Relaxed structures from a DFT study of a 6-layer stack of WS2 in AbA BcB AbA BcB AbA BcB stacking; sites lettered from the bottom, anions in capitals

They can include metastable forms, forms that only their symmetry keeps from distorting, and reference structures, such as a clean host or a free molecule. Many lattices were held, and may come from another functional.

A free-standing sheet (12 S and 6 W atoms), relaxed in r2SCAN+rVV10:
18
Lattice="2.7482 -1.5867 0 2.7482 1.5867 0 0 0 49" pbc="T T F"
S 0 0 7.3
W 1.832 0 8.864
S 0 0 10.429
S 1.832 0 13.561
W 3.664 0 15.126
S 1.832 0 16.691
S 0 0 19.811
W 1.832 0 21.376
S 0 0 22.941
S 1.832 0 26.06
W 3.664 0 27.624
S 1.832 0 29.189
S 0 0 32.309
W 1.832 0 33.874
S 0 0 35.439
S 1.832 0 38.571
W 3.664 0 40.135
S 1.832 0 41.7

A free-standing sheet (12 S and 6 W atoms), relaxed in rev-vdW-DF2:
18
Lattice="2.7455 -1.5851 0 2.7455 1.5851 0 0 0 49" pbc="T T F"
S 0 0 7.397
W 1.83 0 8.975
S 0 0 10.555
S 1.83 0 13.606
W 3.661 0 15.185
S 1.83 0 16.764
S 0 0 19.815
W 1.83 0 21.395
S 0 0 22.975
S 1.83 0 26.026
W 3.661 0 27.605
S 1.83 0 29.184
S 0 0 32.235
W 1.83 0 33.815
S 0 0 35.394
S 1.83 0 38.446
W 3.661 0 40.025
S 1.83 0 41.604

A free-standing sheet (12 S and 6 W atoms), relaxed in optB86b-vdW:
18
Lattice="2.7439 -1.5842 0 2.7439 1.5842 0 0 0 49" pbc="T T F"
S 0 0 7.357
W 1.829 0 8.935
S 0 0 10.516
S 1.829 0 13.582
W 3.659 0 15.162
S 1.829 0 16.742
S 0 0 19.807
W 1.829 0 21.387
S 0 0 22.967
S 1.829 0 26.033
W 3.659 0 27.612
S 1.829 0 29.192
S 0 0 32.258
W 1.829 0 33.838
S 0 0 35.418
S 1.829 0 38.485
W 3.659 0 40.065
S 1.829 0 41.644

A free-standing sheet (12 S and 6 W atoms), relaxed in LDA:
18
Lattice="2.7114 -1.5654 0 2.7114 1.5654 0 0 0 49" pbc="T T F"
S 0 0 7.756
W 1.808 0 9.32
S 0 0 10.887
S 1.808 0 13.821
W 3.615 0 15.387
S 1.808 0 16.953
S 0 0 19.895
W 1.808 0 21.462
S 0 0 23.028
S 1.808 0 25.972
W 3.615 0 27.538
S 1.808 0 29.103
S 0 0 32.046
W 1.808 0 33.612
S 0 0 35.179
S 1.808 0 38.115
W 3.615 0 39.681
S 1.808 0 41.246
